Relaxed structures: P63/mmc NiAs(10-10) on Fm-3m ScSb(100)

6 cells of NiAs(10-10) on 6 of ScSb(100), with [1-21-3] along [001]; the film is strained by +0.7% and −4.7% in the plane and +2.3% along its normal. The learned potential PET-MAD placed the film on the substrate, for up to three pairs of terminations. DFT then relaxed up to 6 Å on each side of the interface, with the rest of the substrate held and the rest of the film rigid, and the same atoms of each slab alone.

The interface (48 As, 48 Ni, 24 Sb and 24 Sc atoms), relaxed in r2SCAN+rVV10:
144
Lattice="4.152 4.152 0 -12.4558 12.4558 0 0 0 35.84" pbc="T T F"
Sb 0 0.005 6.606
Sb -4.152 4.157 6.606
Sb 0 4.157 6.606
Sb -8.304 8.309 6.606
Sb -4.152 8.309 6.606
Sb -8.304 12.461 6.606
Sc -2.079 2.085 6.903
Sc 2.073 2.085 6.903
Sc -6.231 6.237 6.903
Sc -2.079 6.237 6.903
Sc -10.383 10.389 6.903
Sc -6.231 10.389 6.903
Sc 0.001 0.003 9.64
Sc -4.151 4.155 9.64
Sc 0.001 4.155 9.64
Sc -8.303 8.307 9.64
Sc -4.151 8.307 9.64
Sc -8.303 12.459 9.64
Sb -2.076 2.079 9.731
Sb 2.076 2.079 9.731
Sb -6.228 6.231 9.731
Sb -2.076 6.231 9.731
Sb -10.38 10.383 9.731
Sb -6.228 10.383 9.731
Sb -0.005 0.021 12.542
Sc -2.098 2.103 12.629
Sb -0.008 4.159 12.6
Sc -6.234 6.267 12.601
Sc -1.998 6.37 12.55
Sc -10.375 10.378 12.645
Sc -6.24 10.378 12.628
Sb -8.307 12.468 12.57
Sb -4.086 4.261 12.708
Sb -8.306 8.308 12.653
Sb -4.14 8.357 12.651
Sc -10.373 14.534 12.678
Sb -2.237 5.996 15.363
Sc -8.268 16.504 15.386
Sc -0.137 3.978 15.504
Sb -5.759 6.173 15.512
Sc -8.277 12.41 15.468
Sb 1.944 5.977 15.592
Sb -6.077 10.412 15.559
Sb -6.197 14.499 15.58
Sc -8.164 8.329 15.665
Sc -3.913 8.467 15.688
Sb -10.421 14.483 15.741
Sc 0.089 8.031 16.487
As -3.147 10.723 17.722
As -2.258 7.267 17.787
As -7.809 10.04 17.829
As -1.445 3.9 17.875
As 3.428 4.606 17.884
As -8.412 13.501 17.903
Ni 2.416 2.721 18.78
Ni 1.733 6.145 18.841
Ni -3.808 8.785 18.763
Ni -3.094 5.375 18.899
Ni -6.245 8.379 18.912
Ni -1.39 9.216 18.874
Ni -9.334 11.663 18.933
Ni -4.506 12.313 18.883
Ni -0.016 2.308 19.038
Ni -0.697 5.798 18.999
Ni -6.921 11.848 18.981
Ni -7.622 15.381 18.963
As -5.346 10.32 19.846
As -10.881 13.206 19.834
As 0.876 4.242 19.88
As -4.648 6.928 19.876
As 0.172 7.69 19.916
As -6.055 13.828 19.859
As -7.483 8.334 20.924
As -2.643 9.027 20.889
As -8.886 15.286 20.924
As -1.293 2.14 20.97
As -1.929 5.581 20.982
As -8.155 11.8 20.971
Ni 0.314 0.587 21.976
Ni -2.799 3.687 22.031
Ni -0.368 4.025 22.006
Ni 2.054 4.368 22.003
Ni -5.913 6.788 21.965
Ni -3.493 7.14 22.019
Ni -1.078 7.504 21.993
Ni -9.025 9.899 22.017
Ni -6.598 10.239 21.969
Ni -4.176 10.578 21.995
Ni -9.718 13.365 21.978
Ni -7.299 13.731 21.968
As 1.18 2.467 23.08
As -4.355 5.235 23.08
As 0.488 5.927 23.08
As -5.047 8.695 23.08
As -10.583 11.463 23.08
As -5.739 12.155 23.08
As -1.588 3.85 24.079
As 3.256 4.542 24.079
As -2.28 7.31 24.079
As -7.816 10.078 24.079
As -2.972 10.77 24.079
As -8.508 13.538 24.079
Ni -0.035 2.291 25.154
Ni 2.394 2.643 25.158
Ni -3.142 5.411 25.158
Ni -0.727 5.751 25.154
Ni 1.702 6.103 25.158
Ni -6.263 8.518 25.154
Ni -3.834 8.871 25.158
Ni -1.419 9.21 25.154
Ni -9.37 11.639 25.158
Ni -6.955 11.978 25.154
Ni -4.526 12.331 25.158
Ni -7.647 15.438 25.154
As 0.834 4.196 26.186
As -4.702 6.964 26.186
As 0.142 7.656 26.186
As -5.394 10.424 26.186
As -10.93 13.192 26.186
As -6.086 13.884 26.186
As -1.244 2.12 27.311
As -1.936 5.58 27.311
As -7.472 8.348 27.311
As -2.628 9.04 27.311
As -8.164 11.808 27.311
As -8.856 15.268 27.311
Ni 0.336 0.6 28.19
Ni -2.824 3.641 28.192
Ni -0.356 4.06 28.19
Ni 2.02 4.333 28.192
Ni -5.892 6.828 28.19
Ni -3.516 7.101 28.192
Ni -1.048 7.52 28.19
Ni -9.052 9.869 28.192
Ni -6.584 10.288 28.19
Ni -4.208 10.561 28.192
Ni -9.744 13.329 28.192
Ni -7.276 13.748 28.19
As 1.177 2.467 29.296
As -4.359 5.234 29.296
As 0.485 5.927 29.296
As -5.051 8.694 29.296
As -10.587 11.462 29.296
As -5.743 12.154 29.296

The strained slab of P63/mmc NiAs(10-10) alone (48 As and 48 Ni atoms), relaxed in r2SCAN+rVV10:
96
Lattice="4.152 4.152 0 -12.4558 12.4558 0 0 0 25.6" pbc="T T F"
As -1.589 3.864 7.059
As 3.262 4.555 7.059
As -2.271 7.323 7.06
As -7.809 10.091 7.059
As -2.967 10.783 7.06
As -8.501 13.551 7.059
Ni -0.047 2.274 8.164
Ni 2.419 2.685 8.165
Ni -3.118 5.456 8.166
Ni -0.737 5.729 8.166
Ni 1.727 6.144 8.165
Ni -6.274 8.5 8.165
Ni -3.809 8.913 8.165
Ni -1.43 9.192 8.166
Ni -9.346 11.682 8.165
Ni -6.966 11.96 8.165
Ni -4.502 12.375 8.165
Ni -7.658 15.421 8.164
As 0.842 4.208 9.057
As -4.697 6.977 9.057
As 0.148 7.668 9.054
As -5.387 10.437 9.055
As -10.924 13.205 9.055
As -6.08 13.898 9.056
As -1.235 2.133 10.189
As -1.928 5.593 10.189
As -7.464 8.361 10.189
As -2.62 9.053 10.189
As -8.156 11.821 10.189
As -8.847 15.28 10.189
Ni 0.325 0.579 11.224
Ni -2.797 3.687 11.225
Ni -0.367 4.038 11.226
Ni 2.047 4.379 11.224
Ni -5.903 6.807 11.224
Ni -3.489 7.148 11.226
Ni -1.059 7.498 11.224
Ni -9.025 9.916 11.226
Ni -6.595 10.266 11.224
Ni -4.181 10.608 11.226
Ni -9.717 13.376 11.225
Ni -7.286 13.726 11.224
As 1.186 2.479 12.299
As -4.35 5.247 12.299
As 0.494 5.939 12.299
As -5.042 8.707 12.299
As -10.578 11.475 12.299
As -5.734 12.167 12.299
As -1.582 3.862 13.297
As 3.262 4.554 13.297
As -2.274 7.322 13.297
As -7.81 10.09 13.297
As -2.966 10.782 13.297
As -8.502 13.55 13.297
Ni -0.029 2.303 14.374
Ni 2.4 2.656 14.377
Ni -3.136 5.423 14.377
Ni -0.721 5.763 14.374
Ni 1.708 6.116 14.377
Ni -6.257 8.531 14.374
Ni -3.828 8.883 14.377
Ni -1.413 9.223 14.374
Ni -9.364 11.652 14.377
Ni -6.949 11.991 14.374
Ni -4.52 12.344 14.377
Ni -7.641 15.451 14.374
As 0.84 4.208 15.405
As -4.696 6.976 15.405
As 0.148 7.668 15.405
As -5.388 10.436 15.405
As -10.924 13.204 15.405
As -6.08 13.896 15.405
As -1.238 2.132 16.53
As -1.93 5.592 16.53
As -7.466 8.36 16.53
As -2.622 9.052 16.53
As -8.158 11.82 16.53
As -8.85 15.28 16.53
Ni 0.342 0.612 17.409
Ni -2.818 3.653 17.411
Ni -0.35 4.072 17.409
Ni 2.026 4.345 17.411
Ni -5.886 6.84 17.409
Ni -3.51 7.113 17.411
Ni -1.042 7.532 17.409
Ni -9.046 9.881 17.411
Ni -6.578 10.3 17.409
Ni -4.202 10.573 17.411
Ni -9.738 13.341 17.411
Ni -7.27 13.76 17.409
As 1.183 2.479 18.515
As -4.353 5.247 18.515
As 0.491 5.939 18.515
As -5.045 8.707 18.515
As -10.581 11.475 18.515
As -5.737 12.167 18.515
